Relaxed point defects in TaPt5Be (P4/mmm)

Each is one defect in a periodic cell, named by the atoms that it adds and removes. Nearby atoms may have rearranged, and its site needn't be the most stable one. Unless it was free, the lattice is the bulk crystal's, which may come from another functional.

One Pt vacancy (Be8Pt39Ta8), relaxed in r2SCAN:
55
Lattice="0 7.839 -6.7293 7.839 0 -6.7293 0 -7.839 -6.7293" pbc="T T T"
Pt 5.885 0.004 -18.225
Pt 5.874 0.004 -15.422
Ta 3.923 -3.916 -13.459
Pt 5.879 -1.96 -13.459
Ta 3.887 0.032 -13.459
Ta 7.836 -0.003 -13.459
Pt 5.879 1.96 -13.459
Ta 7.836 3.923 -13.459
Pt 3.917 -5.879 -11.486
Pt 1.96 -3.922 -11.486
Pt 5.885 -3.923 -11.496
Pt 0.004 -1.954 -11.496
Pt 3.916 -1.954 -11.496
Pt 1.96 0.033 -11.548
Pt 5.874 0.004 -11.496
Pt 0.033 1.96 -11.548
Pt 3.886 1.96 -11.548
Pt 1.96 3.886 -11.548
Pt 5.874 3.916 -11.496
Pt 3.916 5.874 -11.496
Be 1.96 -5.879 -10.069
Be 5.879 -5.879 -10.094
Be 1.96 -1.96 -10.094
Be 5.879 -1.96 -10.094
Be 1.96 1.96 -10.119
Be 5.879 1.96 -10.094
Be 5.879 5.879 -10.094
Pt 5.874 -3.923 -8.692
Pt 0.004 -1.965 -8.692
Pt 3.916 -1.965 -8.692
Pt 1.96 0.003 -8.702
Pt 5.885 0.004 -8.692
Pt 0.003 1.96 -8.702
Pt 3.917 1.96 -8.702
Pt 1.96 3.917 -8.702
Pt 5.885 3.916 -8.692
Pt 3.916 5.885 -8.692
Pt 3.886 -5.879 -8.64
Pt 1.96 -3.953 -8.64
Ta 0.032 -7.807 -6.729
Ta 0.032 -3.952 -6.729
Ta 3.887 -3.952 -6.729
Pt 1.96 -1.96 -6.729
Pt 5.879 -1.96 -6.729
Ta 3.923 -0.003 -6.729
Pt 1.96 1.96 -6.729
Pt 5.879 1.96 -6.729
Pt 1.96 5.879 -6.729
Pt 0.004 -1.965 -4.766
Pt 1.96 0.003 -4.757
Pt 0.003 1.96 -4.757
Be 1.96 -1.96 -3.365
Pt 0.004 -1.954 -1.963
Pt 1.96 0.033 -1.911
Pt 0.033 1.96 -1.911
